Relaxed point defects in Sc3InN2 (P63/mmc)

Each is one defect in a periodic cell, named by the atoms that it adds and removes. Nearby atoms may have rearranged, and its site needn't be the most stable one. Unless it was free, the lattice is the bulk crystal's, which may come from another functional.

One interstitial H atom (HIn8N16Sc24), relaxed in r2SCAN with the lattice free:
49
Lattice="3.238 5.6084 0 3.238 -5.6084 0 0 0 -20.0712" pbc="T T T"
N 3.24 -1.86 -18.761
N 1.631 0.95 -18.755
N 4.849 0.95 -18.755
N 3.24 3.737 -18.755
Sc 3.24 -3.732 -17.617
Sc 1.619 -0.924 -17.616
Sc 4.861 -0.924 -17.617
Sc 3.24 1.879 -17.609
H 3.24 -5.599 -16.798
In 1.621 -2.795 -15.06
In 4.86 -2.795 -15.06
In 3.24 0.01 -15.06
In 3.24 -5.599 -14.839
Sc 3.24 -3.715 -12.49
Sc 1.634 -0.932 -12.49
Sc 4.847 -0.932 -12.49
Sc 3.24 1.879 -12.504
N 3.24 -1.86 -11.355
N 1.623 0.945 -11.365
N 4.857 0.945 -11.365
N 3.24 3.746 -11.365
Sc 3.24 -5.599 -10.028
Sc 1.619 -2.796 -10.022
Sc 3.24 0.013 -10.022
Sc 1.624 2.812 -10.022
N 3.24 -3.73 -8.687
N 1.621 -0.925 -8.687
N 4.86 -0.925 -8.687
N 3.24 1.879 -8.686
Sc 3.24 -1.86 -7.55
Sc 1.62 0.944 -7.549
Sc 4.86 0.944 -7.549
Sc 3.24 3.75 -7.549
In 3.24 -5.599 -5.018
In 1.621 -2.795 -5.02
In 4.859 -2.795 -5.02
In 3.24 0.009 -5.02
Sc 3.24 -1.86 -2.491
Sc 1.623 0.945 -2.49
Sc 4.858 0.945 -2.49
Sc 3.24 3.747 -2.49
N 3.24 -3.732 -1.355
N 1.619 -0.924 -1.355
N 4.861 -0.924 -1.355
N 3.24 1.879 -1.359
Sc 3.24 -5.599 -0.013
Sc 1.624 -2.793 -0.01
Sc 4.857 -2.793 -0.01
Sc 3.24 0.007 -0.01
